Relaxed structures from a DFT study of the reaction O-HfCl3* + H2O → O-HfCl2(OH)* + HCl (co-reactant's ligand exchange; following O-H* + HfCl4 → O-HfCl3* + HCl; the grafted Hf is bonded to one O and one OH of the surface) on amorphous HfO2 with 6.7 OH per nm²

They can include metastable forms and reference structures, such as a clean host or a free molecule. Learned potentials proposed many of the starting structures, and made any amorphous part.

A slab (Cl3H13Hf29O63), relaxed in r2SCAN+rVV10 with the first 49 atoms held:
108
Lattice="11.0452 0 0 -0.3012 10.8186 0 0 0 27.5" pbc="T T F"
H 3.936 6.808 6
O 4.147 7.473 6.655
H 0.503 1.544 7.021
H 2.618 3.776 7.005
O 1.034 0.885 7.479
O 1.971 3.436 7.627
H 6.892 8.544 7.691
O 1.544 9.102 7.869
O 9.528 8.735 8.066
Hf 3.057 7.979 8.209
H 4.377 10.627 8.22
O 2.018 6.307 8.3
O 4.565 9.685 8.312
O 6.901 8.257 8.61
Hf -0.088 9.996 8.559
O 10.165 4.413 8.75
Hf 2.333 1.742 8.914
O 4.261 1.958 8.916
Hf 1.026 4.792 8.981
H 6.879 6.044 8.958
O 9.872 0.572 9.287
O 6.962 5.309 9.578
O 7.571 2.533 9.751
Hf 8.725 8.243 9.782
O 1.72 0.124 9.932
Hf 5.617 9.168 10.042
O 1.548 3.061 10.13
Hf 8.717 4.309 10.109
O 3.958 7.954 10.117
Hf 5.618 2.347 10.356
O 9.403 6.454 10.389
O 10.53 9.066 10.431
O 5.564 0.263 10.567
Hf 8.797 1.012 10.78
O 7.66 9.826 10.836
O 0.983 5.385 10.872
O 5.046 4.194 10.951
O 6.887 7.56 10.973
O 9.74 2.813 11.215
Hf 6.206 5.764 11.69
O 1.466 8.172 11.661
Hf 0.733 10.249 11.7
Hf -0.152 6.857 11.828
Hf 0.517 3.438 11.92
O 7.726 4.499 11.956
O 4.279 2.079 12.061
O 6.846 1.814 12.203
Hf 3.387 7.977 12.179
O 5.192 9.052 12.168
O 9.949 0.171 12.267
O 0.978 1.478 12.336
O 4.181 6.119 12.335
O 2.796 10.182 12.55
Hf 5.159 0.302 12.641
O 10.29 5.038 12.581
Hf 4.023 3.998 12.767
O 9.406 8.112 12.791
Hf 7.386 8.689 12.759
O 2.084 3.888 13.156
O 6.791 6.852 13.484
O 6.693 10.452 13.508
Hf 7.466 3.127 13.605
O 5.77 4.264 13.604
O 0.447 9.916 13.726
O 0.403 6.866 13.895
Hf 10.779 1.067 13.985
O -0.081 3.154 14.206
O 3.021 8.12 14.247
O 8.847 1.73 14.286
O 4.436 0.149 14.536
Hf 10.233 5.15 14.564
Hf 10.158 8.615 14.743
O 8.278 4.71 14.778
Hf 2.247 10.095 14.764
H 5.714 4.958 14.88
O 7.913 8.745 14.871
O 6.519 1.859 15.032
O 3.181 5.221 15.015
O 1.56 1.233 15.063
Hf 7.898 0.147 15.165
O 3.882 2.886 15.242
Hf 1.844 3.332 15.152
Hf 7.475 6.627 15.39
Hf 1.914 6.813 15.367
O 9.607 10.523 15.387
O 9.495 6.848 15.557
O 0.74 5.045 15.808
O 5.8 5.405 15.799
O 0.982 8.635 15.847
Hf 4.897 1.38 16.076
O 3.126 10.706 16.694
O 6.571 0.061 16.806
Hf 4.147 4.706 16.799
H 6.002 8.43 16.776
O 6.594 7.704 17.006
O 2.355 3.581 17.229
O 2.935 6.496 17.168
H 2.63 10.634 17.515
O 5.065 2.876 17.553
H 6.173 10.302 17.576
H 1.671 4.097 17.671
Cl 8.151 5.516 17.956
H 3.077 7.026 17.96
H 5.594 3.001 18.345
O 4.932 5.448 18.526
Hf 6.22 6.753 18.867
Cl 4.826 8.758 19.106
Cl 6.964 6.669 21.096

A slab (Cl3H15Hf29O64), relaxed in r2SCAN+rVV10 with the first 49 atoms held:
111
Lattice="11.0452 0 0 -0.3012 10.8186 0 0 0 27.5" pbc="T T F"
H 3.936 6.808 6
O 4.147 7.473 6.655
H 0.503 1.544 7.021
H 2.618 3.776 7.005
O 1.034 0.885 7.479
O 1.971 3.436 7.627
H 6.892 8.544 7.691
O 1.544 9.102 7.869
O 9.528 8.735 8.066
Hf 3.057 7.979 8.209
H 4.377 10.627 8.22
O 2.018 6.307 8.3
O 4.565 9.685 8.312
O 6.901 8.257 8.61
Hf -0.088 9.996 8.559
O 10.165 4.413 8.75
Hf 2.333 1.742 8.914
O 4.261 1.958 8.916
Hf 1.026 4.792 8.981
H 6.879 6.044 8.958
O 9.872 0.572 9.287
O 6.962 5.309 9.578
O 7.571 2.533 9.751
Hf 8.725 8.243 9.782
O 1.72 0.124 9.932
Hf 5.617 9.168 10.042
O 1.548 3.061 10.13
Hf 8.717 4.309 10.109
O 3.958 7.954 10.117
Hf 5.618 2.347 10.356
O 9.403 6.454 10.389
O 10.53 9.066 10.431
O 5.564 0.263 10.567
Hf 8.797 1.012 10.78
O 7.66 9.826 10.836
O 0.983 5.385 10.872
O 5.046 4.194 10.951
O 6.887 7.56 10.973
O 9.74 2.813 11.215
Hf 6.206 5.764 11.69
O 1.466 8.172 11.661
Hf 0.733 10.249 11.7
Hf -0.152 6.857 11.828
Hf 0.517 3.438 11.92
O 7.726 4.499 11.956
O 4.279 2.079 12.061
O 6.846 1.814 12.203
Hf 3.387 7.977 12.179
O 5.192 9.052 12.168
O 9.971 0.158 12.242
O 0.985 1.482 12.338
O 4.182 6.118 12.335
O 2.795 10.17 12.545
Hf 5.175 0.299 12.643
O 10.292 5.036 12.581
Hf 4.021 3.997 12.764
O 9.403 8.11 12.799
Hf 7.379 8.709 12.778
O 2.08 3.884 13.159
O 6.793 6.86 13.485
Hf 7.464 3.119 13.602
O 5.766 4.263 13.607
O 6.679 10.457 13.565
O 0.445 9.911 13.725
O 0.407 6.862 13.898
Hf 10.773 1.061 13.965
O 8.84 1.708 14.211
O 10.955 3.15 14.219
O 3.021 8.12 14.25
O 4.394 0.199 14.514
Hf 10.242 5.147 14.562
Hf 10.155 8.607 14.745
O 8.287 4.692 14.782
Hf 2.24 10.091 14.755
H 5.71 4.968 14.877
O 7.931 8.739 14.89
O 3.181 5.218 15.01
O 1.543 1.236 15.071
O 6.539 1.883 15.096
Hf 7.921 0.178 15.247
Hf 1.843 3.326 15.151
O 3.881 2.893 15.264
Hf 7.488 6.611 15.378
Hf 1.919 6.812 15.372
O 9.63 10.526 15.389
O 9.502 6.832 15.57
O 0.742 5.041 15.813
O 5.801 5.411 15.8
O 0.98 8.628 15.852
Hf 4.882 1.355 16.079
O 3.091 10.695 16.688
O 6.099 10.671 16.708
Hf 4.147 4.682 16.786
H 6.314 8.492 16.871
O 8.601 1.522 17.093
H 8.249 2.425 17.077
O 6.741 7.647 17.07
H 9.556 1.597 17.198
O 2.339 3.585 17.237
O 2.946 6.475 17.172
H 2.591 10.598 17.502
O 5.053 2.838 17.572
H 1.668 4.143 17.648
H 6.033 10.287 17.593
Cl 8.139 5.279 17.941
H 3.114 7.003 17.96
H 5.458 2.969 18.433
O 4.94 5.4 18.525
Hf 6.278 6.652 18.871
Cl 4.915 8.669 19.165
Cl 7.049 6.517 21.088

A slab (Cl3H15Hf29O64), relaxed in r2SCAN+rVV10 with the first 49 atoms held:
111
Lattice="11.0452 0 0 -0.3012 10.8186 0 0 0 27.5" pbc="T T F"
H 3.936 6.808 6
O 4.147 7.473 6.655
H 0.503 1.544 7.021
H 2.618 3.776 7.005
O 1.034 0.885 7.479
O 1.971 3.436 7.627
H 6.892 8.544 7.691
O 1.544 9.102 7.869
O 9.528 8.735 8.066
Hf 3.057 7.979 8.209
H 4.377 10.627 8.22
O 2.018 6.307 8.3
O 4.565 9.685 8.312
O 6.901 8.257 8.61
Hf -0.088 9.996 8.559
O 10.165 4.413 8.75
Hf 2.333 1.742 8.914
O 4.261 1.958 8.916
Hf 1.026 4.792 8.981
H 6.879 6.044 8.958
O 9.872 0.572 9.287
O 6.962 5.309 9.578
O 7.571 2.533 9.751
Hf 8.725 8.243 9.782
O 1.72 0.124 9.932
Hf 5.617 9.168 10.042
O 1.548 3.061 10.13
Hf 8.717 4.309 10.109
O 3.958 7.954 10.117
Hf 5.618 2.347 10.356
O 9.403 6.454 10.389
O 10.53 9.066 10.431
O 5.564 0.263 10.567
Hf 8.797 1.012 10.78
O 7.66 9.826 10.836
O 0.983 5.385 10.872
O 5.046 4.194 10.951
O 6.887 7.56 10.973
O 9.74 2.813 11.215
Hf 6.206 5.764 11.69
O 1.466 8.172 11.661
Hf 0.733 10.249 11.7
Hf -0.152 6.857 11.828
Hf 0.517 3.438 11.92
O 7.726 4.499 11.956
O 4.279 2.079 12.061
O 6.846 1.814 12.203
Hf 3.387 7.977 12.179
O 5.192 9.052 12.168
O 9.966 0.163 12.246
O 0.983 1.479 12.339
O 4.181 6.117 12.334
O 2.795 10.171 12.545
Hf 5.177 0.301 12.644
O 10.29 5.037 12.58
Hf 4.026 3.998 12.778
O 9.4 8.107 12.808
Hf 7.378 8.709 12.778
O 2.083 3.889 13.157
O 6.794 6.858 13.469
Hf 7.462 3.125 13.589
O 5.774 4.284 13.616
O 6.69 10.459 13.562
O 0.445 9.904 13.723
O 0.413 6.855 13.896
Hf 10.771 1.056 13.974
O 8.84 1.725 14.228
O -0.082 3.146 14.208
O 3.022 8.118 14.248
O 4.404 0.177 14.515
Hf 10.257 5.139 14.563
O 8.296 4.686 14.788
Hf 10.159 8.598 14.75
Hf 2.241 10.088 14.751
H 5.714 5.002 14.889
O 7.903 8.714 14.909
O 3.194 5.227 15.004
O 1.553 1.227 15.063
O 6.52 1.887 15.059
Hf 1.843 3.314 15.145
Hf 7.913 0.197 15.242
O 3.883 2.897 15.222
Hf 7.507 6.596 15.349
Hf 1.924 6.81 15.372
O 9.608 10.503 15.354
O 9.517 6.815 15.579
O 0.758 5.034 15.808
O 5.809 5.449 15.813
O 0.98 8.624 15.85
Hf 4.88 1.368 16.062
O 3.108 10.696 16.69
H 8.368 2.598 16.824
Hf 4.143 4.691 16.78
O 6.122 10.746 16.759
O 8.615 1.676 17.001
H 6.804 8.461 17.087
O 2.36 3.565 17.222
O 2.948 6.475 17.174
O 7.024 7.53 17.187
H 5.76 10.076 17.363
O 5.064 2.855 17.541
H 2.575 10.654 17.489
H 1.674 4.083 17.66
H 8.277 1.496 17.885
H 3.14 7.007 17.954
Cl 8.111 4.982 18.077
H 5.5 3.007 18.383
O 4.932 5.378 18.529
Hf 6.353 6.524 18.908
Cl 5.04 8.619 19.056
Cl 6.98 6.447 21.169

A slab (Cl3H15Hf29O64), relaxed in r2SCAN+rVV10 with the first 49 atoms held:
111
Lattice="11.0452 0 0 -0.3012 10.8186 0 0 0 27.5" pbc="T T F"
H 3.936 6.808 6
O 4.147 7.473 6.655
H 0.503 1.544 7.021
H 2.618 3.776 7.005
O 1.034 0.885 7.479
O 1.971 3.436 7.627
H 6.892 8.544 7.691
O 1.544 9.102 7.869
O 9.528 8.735 8.066
Hf 3.057 7.979 8.209
H 4.377 10.627 8.22
O 2.018 6.307 8.3
O 4.565 9.685 8.312
O 6.901 8.257 8.61
Hf -0.088 9.996 8.559
O 10.165 4.413 8.75
Hf 2.333 1.742 8.914
O 4.261 1.958 8.916
Hf 1.026 4.792 8.981
H 6.879 6.044 8.958
O 9.872 0.572 9.287
O 6.962 5.309 9.578
O 7.571 2.533 9.751
Hf 8.725 8.243 9.782
O 1.72 0.124 9.932
Hf 5.617 9.168 10.042
O 1.548 3.061 10.13
Hf 8.717 4.309 10.109
O 3.958 7.954 10.117
Hf 5.618 2.347 10.356
O 9.403 6.454 10.389
O 10.53 9.066 10.431
O 5.564 0.263 10.567
Hf 8.797 1.012 10.78
O 7.66 9.826 10.836
O 0.983 5.385 10.872
O 5.046 4.194 10.951
O 6.887 7.56 10.973
O 9.74 2.813 11.215
Hf 6.206 5.764 11.69
O 1.466 8.172 11.661
Hf 0.733 10.249 11.7
Hf -0.152 6.857 11.828
Hf 0.517 3.438 11.92
O 7.726 4.499 11.956
O 4.279 2.079 12.061
O 6.846 1.814 12.203
Hf 3.387 7.977 12.179
O 5.192 9.052 12.168
O 9.95 0.171 12.268
O 0.979 1.479 12.337
O 4.181 6.12 12.335
Hf 5.159 0.303 12.642
O 10.29 5.039 12.584
O 2.796 10.182 12.551
Hf 4.022 3.996 12.768
O 9.403 8.112 12.786
Hf 7.384 8.691 12.757
O 2.082 3.894 13.156
O 6.786 6.856 13.487
O 6.692 10.453 13.507
Hf 7.473 3.126 13.603
O 5.775 4.258 13.59
O 0.449 9.918 13.726
O 0.397 6.871 13.897
Hf 10.783 1.069 13.988
O -0.079 3.156 14.21
O 3.023 8.123 14.25
O 8.851 1.729 14.284
O 4.437 0.153 14.535
Hf 10.228 5.154 14.567
Hf 10.156 8.615 14.736
O 8.276 4.712 14.784
Hf 2.249 10.1 14.764
H 5.735 4.91 14.873
O 7.918 8.752 14.871
O 6.525 1.864 15.034
O 3.184 5.227 15.016
O 1.564 1.235 15.064
Hf 7.903 0.146 15.163
O 3.884 2.882 15.228
Hf 1.851 3.338 15.153
Hf 7.452 6.634 15.393
Hf 1.914 6.813 15.366
O 9.613 10.524 15.393
O 9.482 6.854 15.56
O 0.738 5.05 15.81
O 5.82 5.357 15.791
O 0.977 8.636 15.851
Hf 4.903 1.388 16.076
H 5.735 8.343 16.632
O 3.139 10.702 16.691
O 6.587 0.074 16.806
Hf 4.16 4.727 16.806
O 6.406 7.709 16.914
O 2.366 3.589 17.227
O 2.917 6.503 17.172
H 6.23 10.25 17.525
H 2.674 10.596 17.525
O 5.06 2.884 17.557
H 1.682 4.113 17.66
H 3.092 7.058 17.941
Cl 8.154 5.674 17.998
H 5.611 3.012 18.333
O 4.968 5.511 18.482
H 8.697 8.23 18.793
Hf 6.165 6.901 18.889
Cl 4.577 8.746 19.105
O 7.889 8.596 19.177
H 8.048 8.63 20.13
Cl 6.665 6.588 21.205

A slab (Cl3H15Hf29O64), relaxed in r2SCAN+rVV10 with the first 49 atoms held:
111
Lattice="11.0452 0 0 -0.3012 10.8186 0 0 0 27.5" pbc="T T F"
H 3.936 6.808 6
O 4.146 7.474 6.655
H 0.503 1.544 7.021
H 2.618 3.776 7.006
O 1.034 0.885 7.479
O 1.971 3.436 7.627
H 6.892 8.544 7.691
O 1.544 9.102 7.87
O 9.528 8.735 8.066
Hf 3.057 7.979 8.209
H 4.377 10.627 8.22
O 2.018 6.307 8.3
O 4.565 9.685 8.312
O 6.901 8.256 8.61
Hf -0.088 9.996 8.558
O 10.165 4.413 8.75
Hf 2.333 1.742 8.914
O 4.261 1.958 8.916
Hf 1.026 4.792 8.981
H 6.879 6.044 8.958
O 9.872 0.572 9.287
O 6.962 5.309 9.578
O 7.57 2.533 9.751
Hf 8.725 8.243 9.782
O 1.72 0.124 9.932
Hf 5.617 9.168 10.042
O 1.548 3.061 10.13
Hf 8.717 4.309 10.109
O 3.958 7.954 10.117
Hf 5.618 2.347 10.356
O 9.403 6.454 10.39
O 10.53 9.066 10.431
O 5.564 0.263 10.567
Hf 8.797 1.012 10.78
O 7.66 9.826 10.836
O 0.983 5.385 10.872
O 5.046 4.194 10.951
O 6.887 7.56 10.973
O 9.74 2.813 11.216
Hf 6.206 5.764 11.69
O 1.466 8.172 11.661
Hf 0.732 10.249 11.7
Hf -0.152 6.857 11.828
Hf 0.517 3.438 11.92
O 7.726 4.499 11.956
O 4.279 2.08 12.061
O 6.846 1.814 12.203
Hf 3.387 7.977 12.179
O 5.192 9.052 12.168
O 9.95 0.171 12.268
O 0.978 1.479 12.337
O 4.181 6.119 12.335
Hf 5.158 0.303 12.643
O 10.292 5.039 12.585
O 2.796 10.183 12.551
Hf 4.022 3.996 12.766
O 9.403 8.111 12.787
Hf 7.384 8.692 12.758
O 2.081 3.893 13.157
O 6.786 6.855 13.485
O 6.691 10.453 13.507
Hf 7.472 3.125 13.603
O 5.773 4.258 13.591
O 0.448 9.918 13.726
O 0.397 6.871 13.898
Hf 10.784 1.069 13.988
O -0.079 3.157 14.213
O 3.02 8.123 14.248
O 8.851 1.729 14.285
O 4.437 0.152 14.537
Hf 10.231 5.154 14.568
Hf 10.155 8.615 14.737
O 8.278 4.711 14.78
Hf 2.248 10.102 14.765
H 5.729 4.916 14.869
O 7.916 8.751 14.869
O 6.524 1.863 15.034
O 3.182 5.226 15.018
O 1.564 1.235 15.066
Hf 7.902 0.146 15.164
O 3.883 2.883 15.232
Hf 1.851 3.34 15.155
Hf 7.456 6.627 15.389
Hf 1.915 6.815 15.369
O 9.611 10.524 15.392
O 9.484 6.853 15.565
O 0.739 5.052 15.813
O 5.816 5.364 15.788
O 0.975 8.637 15.85
Hf 4.901 1.388 16.077
H 5.848 8.388 16.685
O 3.137 10.704 16.694
O 6.587 0.07 16.808
Hf 4.162 4.728 16.809
O 6.464 7.692 16.94
O 2.366 3.593 17.231
O 2.924 6.509 17.174
H 2.663 10.607 17.525
O 5.064 2.884 17.558
H 6.231 10.28 17.556
H 1.682 4.118 17.663
H 3.112 7.064 17.94
Cl 8.154 5.586 17.985
H 5.621 3.013 18.33
O 4.973 5.51 18.483
H 8.78 8.101 18.796
Hf 6.209 6.864 18.903
Cl 4.677 8.756 19.129
O 7.994 8.484 19.207
H 8.173 8.483 20.157
Cl 6.691 6.516 21.217

A slab (Cl2H14Hf29O64), relaxed in r2SCAN+rVV10 with the first 49 atoms held:
109
Lattice="11.0452 0 0 -0.3012 10.8186 0 0 0 27.5" pbc="T T F"
H 3.936 6.808 6
O 4.147 7.473 6.655
H 0.503 1.544 7.021
H 2.618 3.776 7.005
O 1.034 0.885 7.479
O 1.971 3.436 7.627
H 6.892 8.544 7.691
O 1.544 9.102 7.869
O 9.528 8.735 8.066
Hf 3.057 7.979 8.209
H 4.377 10.627 8.22
O 2.018 6.307 8.3
O 4.565 9.685 8.312
O 6.901 8.257 8.61
Hf -0.088 9.996 8.559
O 10.165 4.413 8.75
Hf 2.333 1.742 8.914
O 4.261 1.958 8.916
Hf 1.026 4.792 8.981
H 6.879 6.044 8.958
O 9.872 0.572 9.287
O 6.962 5.309 9.578
O 7.571 2.533 9.751
Hf 8.725 8.243 9.782
O 1.72 0.124 9.932
Hf 5.617 9.168 10.042
O 1.548 3.061 10.13
Hf 8.717 4.309 10.109
O 3.958 7.954 10.117
Hf 5.618 2.347 10.356
O 9.403 6.454 10.389
O 10.53 9.066 10.431
O 5.564 0.263 10.567
Hf 8.797 1.012 10.78
O 7.66 9.826 10.836
O 0.983 5.385 10.872
O 5.046 4.194 10.951
O 6.887 7.56 10.973
O 9.74 2.813 11.215
Hf 6.206 5.764 11.69
O 1.466 8.172 11.661
Hf 0.733 10.249 11.7
Hf -0.152 6.857 11.828
Hf 0.517 3.438 11.92
O 7.726 4.499 11.956
O 4.279 2.079 12.061
O 6.846 1.814 12.203
Hf 3.387 7.977 12.179
O 5.192 9.052 12.168
O 9.957 0.168 12.263
O 0.983 1.478 12.336
O 4.173 6.115 12.329
Hf 5.16 0.302 12.635
O 10.287 5.035 12.58
O 2.798 10.171 12.55
Hf 4.019 4.003 12.758
O 9.403 8.104 12.794
Hf 7.38 8.675 12.762
O 2.083 3.875 13.161
O 6.761 6.861 13.481
O 6.69 10.444 13.506
Hf 7.47 3.133 13.61
O 5.763 4.247 13.598
O 0.451 9.91 13.726
O 0.405 6.862 13.891
Hf 10.785 1.065 13.984
O -0.078 3.153 14.217
O 8.854 1.734 14.264
O 3.049 8.114 14.26
O 4.418 0.193 14.519
Hf 10.219 5.151 14.561
Hf 10.161 8.608 14.744
O 8.266 4.724 14.8
Hf 2.251 10.097 14.759
H 5.75 4.904 14.889
O 7.933 8.743 14.888
O 3.189 5.2 15.013
Hf 7.906 0.148 15.149
O 1.57 1.226 15.066
O 6.551 1.877 15.081
Hf 1.85 3.327 15.161
O 3.886 2.871 15.305
Hf 7.437 6.678 15.434
Hf 1.917 6.798 15.357
O 9.619 10.524 15.383
O 9.492 6.841 15.567
O 0.731 5.049 15.811
O 5.833 5.328 15.816
O 0.987 8.616 15.846
Hf 4.924 1.343 16.101
H 5.088 8 16.269
O 5.962 7.862 16.66
O 3.169 10.63 16.681
O 6.253 10.785 16.741
Hf 4.162 4.656 16.798
H 6.054 9.886 17.052
O 2.33 3.597 17.245
O 2.956 6.485 17.152
H 2.768 10.436 17.533
O 5.03 2.818 17.603
O 7.743 6.488 17.58
H 1.653 4.15 17.65
H 8.602 6.321 17.974
H 3.025 7.009 17.96
H 5.495 2.933 18.435
O 5.011 5.433 18.48
Hf 6.016 7.004 18.621
Cl 4.349 8.675 19.197
Cl 7.273 7.03 20.628

A slab (Cl2H14Hf29O64), relaxed in r2SCAN+rVV10 with the first 49 atoms held:
109
Lattice="11.0452 0 0 -0.3012 10.8186 0 0 0 27.5" pbc="T T F"
H 3.936 6.808 6
O 4.146 7.474 6.655
H 0.503 1.544 7.021
H 2.618 3.776 7.006
O 1.034 0.885 7.479
O 1.971 3.436 7.627
H 6.892 8.544 7.691
O 1.544 9.102 7.87
O 9.528 8.735 8.066
Hf 3.057 7.979 8.209
H 4.377 10.627 8.22
O 2.018 6.307 8.3
O 4.565 9.685 8.312
O 6.901 8.256 8.61
Hf -0.088 9.996 8.558
O 10.165 4.413 8.75
Hf 2.333 1.742 8.914
O 4.261 1.958 8.916
Hf 1.026 4.792 8.981
H 6.879 6.044 8.958
O 9.872 0.572 9.287
O 6.962 5.309 9.578
O 7.57 2.533 9.751
Hf 8.725 8.243 9.782
O 1.72 0.124 9.932
Hf 5.617 9.168 10.042
O 1.548 3.061 10.13
Hf 8.717 4.309 10.109
O 3.958 7.954 10.117
Hf 5.618 2.347 10.356
O 9.403 6.454 10.39
O 10.53 9.066 10.431
O 5.564 0.263 10.567
Hf 8.797 1.012 10.78
O 7.66 9.826 10.836
O 0.983 5.385 10.872
O 5.046 4.194 10.951
O 6.887 7.56 10.973
O 9.74 2.813 11.216
Hf 6.206 5.764 11.69
O 1.466 8.172 11.661
Hf 0.732 10.249 11.7
Hf -0.152 6.857 11.828
Hf 0.517 3.438 11.92
O 7.726 4.499 11.956
O 4.279 2.08 12.061
O 6.846 1.814 12.203
Hf 3.387 7.977 12.179
O 5.192 9.052 12.168
O 9.957 0.168 12.263
O 0.983 1.478 12.337
O 4.173 6.116 12.329
Hf 5.161 0.303 12.636
O 10.286 5.035 12.579
O 2.797 10.172 12.551
Hf 4.018 4.003 12.758
O 9.403 8.104 12.794
Hf 7.381 8.675 12.762
O 2.083 3.875 13.16
O 6.761 6.861 13.481
O 6.691 10.444 13.506
Hf 7.47 3.133 13.61
O 5.763 4.247 13.598
O 0.451 9.91 13.726
O 0.405 6.862 13.89
Hf 10.785 1.065 13.984
O -0.079 3.153 14.216
O 8.854 1.734 14.264
O 3.048 8.114 14.26
O 4.418 0.192 14.519
Hf 10.219 5.151 14.56
Hf 10.161 8.608 14.744
O 8.266 4.724 14.8
Hf 2.251 10.096 14.759
H 5.75 4.904 14.889
O 7.933 8.743 14.888
O 3.188 5.2 15.013
Hf 7.906 0.148 15.149
O 1.57 1.226 15.065
O 6.55 1.877 15.08
Hf 1.85 3.327 15.161
O 3.886 2.872 15.304
Hf 7.437 6.678 15.435
Hf 1.917 6.798 15.357
O 9.619 10.524 15.383
O 9.492 6.841 15.567
O 0.731 5.049 15.811
O 5.832 5.328 15.816
O 0.987 8.616 15.846
Hf 4.924 1.343 16.1
H 5.09 8.001 16.271
O 5.964 7.861 16.661
O 3.169 10.631 16.681
O 6.253 10.787 16.742
Hf 4.162 4.657 16.798
H 6.055 9.89 17.058
O 2.33 3.597 17.244
O 2.956 6.485 17.152
H 2.766 10.439 17.532
O 5.03 2.819 17.602
O 7.744 6.485 17.58
H 1.653 4.15 17.651
H 8.602 6.318 17.973
H 3.025 7.009 17.961
H 5.495 2.934 18.435
O 5.011 5.433 18.481
Hf 6.017 7.003 18.622
Cl 4.354 8.677 19.198
Cl 7.274 7.026 20.63

A slab (Cl2H14Hf29O64), relaxed in r2SCAN+rVV10 with the first 49 atoms held:
109
Lattice="11.0452 0 0 -0.3012 10.8186 0 0 0 27.5" pbc="T T F"
H 3.936 6.808 6
O 4.147 7.473 6.655
H 0.503 1.544 7.021
H 2.618 3.776 7.005
O 1.034 0.885 7.479
O 1.971 3.436 7.627
H 6.892 8.544 7.691
O 1.544 9.102 7.869
O 9.528 8.735 8.066
Hf 3.057 7.979 8.209
H 4.377 10.627 8.22
O 2.018 6.307 8.3
O 4.565 9.685 8.312
O 6.901 8.257 8.61
Hf -0.088 9.996 8.559
O 10.165 4.413 8.75
Hf 2.333 1.742 8.914
O 4.261 1.958 8.916
Hf 1.026 4.792 8.981
H 6.879 6.044 8.958
O 9.872 0.572 9.287
O 6.962 5.309 9.578
O 7.571 2.533 9.751
Hf 8.725 8.243 9.782
O 1.72 0.124 9.932
Hf 5.617 9.168 10.042
O 1.548 3.061 10.13
Hf 8.717 4.309 10.109
O 3.958 7.954 10.117
Hf 5.618 2.347 10.356
O 9.403 6.454 10.389
O 10.53 9.066 10.431
O 5.564 0.263 10.567
Hf 8.797 1.012 10.78
O 7.66 9.826 10.836
O 0.983 5.385 10.872
O 5.046 4.194 10.951
O 6.887 7.56 10.973
O 9.74 2.813 11.215
Hf 6.206 5.764 11.69
O 1.466 8.172 11.661
Hf 0.733 10.249 11.7
Hf -0.152 6.857 11.828
Hf 0.517 3.438 11.92
O 7.726 4.499 11.956
O 4.279 2.079 12.061
O 6.846 1.814 12.203
Hf 3.387 7.977 12.179
O 5.192 9.052 12.168
O 9.951 0.172 12.266
O 0.98 1.479 12.337
O 4.182 6.119 12.337
Hf 5.161 0.302 12.641
O 10.29 5.039 12.582
O 2.795 10.183 12.55
Hf 4.027 3.993 12.775
O 9.406 8.113 12.791
Hf 7.386 8.689 12.758
O 2.083 3.903 13.154
O 6.793 6.854 13.484
O 6.696 10.454 13.505
Hf 7.47 3.129 13.601
O 5.777 4.27 13.604
O 0.446 9.917 13.726
O 0.402 6.868 13.897
Hf 10.779 1.067 13.985
O -0.078 3.155 14.202
O 3.017 8.121 14.246
O 8.848 1.731 14.287
O 4.442 0.136 14.536
Hf 10.235 5.15 14.565
Hf 10.156 8.617 14.743
O 8.281 4.708 14.78
Hf 2.247 10.096 14.763
H 5.718 4.955 14.886
O 7.913 8.748 14.87
O 6.52 1.861 15.025
O 3.183 5.23 15.026
O 1.558 1.234 15.063
Hf 1.848 3.334 15.145
Hf 7.896 0.149 15.164
O 3.881 2.881 15.197
Hf 7.477 6.625 15.389
Hf 1.911 6.815 15.366
O 9.605 10.525 15.389
O 9.496 6.848 15.559
O 0.741 5.042 15.81
O 5.804 5.404 15.805
O 0.98 8.64 15.848
Hf 4.892 1.39 16.06
O 3.121 10.72 16.693
O 6.564 0.064 16.801
Hf 4.149 4.729 16.814
H 6.094 8.467 16.791
O 6.627 7.695 17.012
O 2.369 3.573 17.223
O 2.917 6.508 17.177
O 5.068 2.887 17.536
H 2.61 10.673 17.506
H 6.139 10.316 17.577
H 1.679 4.088 17.658
Cl 8.165 5.483 17.971
H 3.063 7.038 17.967
H 5.634 3.019 18.301
O 4.911 5.468 18.531
Hf 6.246 6.749 18.887
Cl 4.941 8.837 19.14
O 6.775 6.611 20.72
H 7.208 6.842 21.537
